Relaxed structures: I4/mmm In(110) on P4/mmm MnIr(110)

5 cells of In(110) on 4 of MnIr(110), with [3-3-1] along [001]; the film is strained by +3.5% and −2.8% in the plane and −0.5% along its normal. The learned potential PET-MAD placed the film on the substrate, for up to three pairs of terminations. DFT then relaxed up to 6 Å on each side of the interface, with the rest of the substrate held and the rest of the film rigid, and the same atoms of each slab alone.

The interface (In25Ir24Mn24), relaxed in r2SCAN+rVV10:
73
Lattice="7.1964 0 0 0 7.7169 0 0 0 34.56" pbc="T T F"
Ir 1.799 0 6.626
Ir 5.397 0 6.626
Mn 0 1.929 6.626
Mn 3.598 1.929 6.626
Ir 1.799 3.859 6.626
Ir 5.397 3.859 6.626
Mn 0 5.788 6.626
Mn 3.598 5.788 6.626
Mn 0 0 8.556
Mn 3.598 0 8.556
Ir 1.799 1.929 8.556
Ir 5.397 1.929 8.556
Mn 0 3.859 8.556
Mn 3.598 3.859 8.556
Ir 1.799 5.788 8.556
Ir 5.397 5.788 8.556
Ir 1.799 0 10.485
Ir 5.397 0 10.485
Mn 0 1.929 10.485
Mn 3.598 1.929 10.485
Ir 1.799 3.859 10.485
Ir 5.397 3.859 10.485
Mn 0 5.788 10.485
Mn 3.598 5.788 10.485
Mn 0 0.001 12.411
Mn 3.598 0.002 12.409
Ir 1.802 1.931 12.41
Ir 5.394 1.929 12.413
Mn 0 3.857 12.411
Mn 3.597 3.856 12.407
Ir 1.806 5.788 12.411
Ir 5.391 5.786 12.412
Ir 1.802 0.013 14.344
Ir 5.394 0.008 14.344
Mn 0.003 1.929 14.349
Ir 1.803 3.85 14.345
Ir 5.391 3.845 14.345
Mn 0 5.786 14.316
Mn 3.597 1.93 14.371
Mn 3.596 5.787 14.355
Mn 0 0.043 16.18
Mn 7.188 3.811 16.172
Ir 1.749 5.783 16.245
Ir 5.437 5.792 16.246
Ir 1.816 1.926 16.33
Ir 5.383 1.929 16.329
Mn 3.601 3.921 16.281
Mn 3.596 7.657 16.274
In 3.585 1.933 18.442
In 1.568 4.089 18.358
In 5.63 4.14 18.399
In 1.587 7.394 18.394
In 5.607 7.463 18.408
In 0.341 1.294 20.705
In 3.275 7.552 20.89
In 6.006 5.902 20.982
In 4.761 2.855 21.051
In 1.805 4.463 21.187
In 5.382 0.552 23.442
In 2.504 2.095 23.442
In 6.821 3.638 23.442
In 3.943 5.182 23.442
In 1.064 6.725 23.442
In 0.343 1.317 25.753
In 4.661 2.86 25.753
In 1.782 4.403 25.753
In 6.1 5.947 25.753
In 3.222 7.49 25.753
In 5.38 0.549 28.09
In 2.502 2.092 28.09
In 6.82 3.636 28.09
In 3.941 5.179 28.09
In 1.063 6.722 28.09

The strained slab of I4/mmm In(110) alone (In25), relaxed in r2SCAN+rVV10:
25
Lattice="7.1964 0 0 0 7.7169 0 0 0 22.4" pbc="T T F"
In 5.346 0.531 6.243
In 2.468 2.074 6.243
In 6.786 3.618 6.243
In 3.907 5.161 6.243
In 1.029 6.704 6.243
In 0.309 1.303 8.691
In 4.627 2.846 8.691
In 1.748 4.389 8.691
In 6.066 5.933 8.691
In 3.188 7.476 8.691
In 5.351 0.533 11.2
In 2.473 2.076 11.2
In 6.791 3.619 11.2
In 3.912 5.163 11.2
In 1.034 6.706 11.2
In 0.312 1.298 13.51
In 4.63 2.841 13.51
In 1.752 4.385 13.51
In 6.069 5.928 13.51
In 3.191 7.471 13.51
In 5.35 0.53 15.848
In 2.471 2.073 15.848
In 6.789 3.617 15.848
In 3.91 5.16 15.848
In 1.032 6.703 15.848
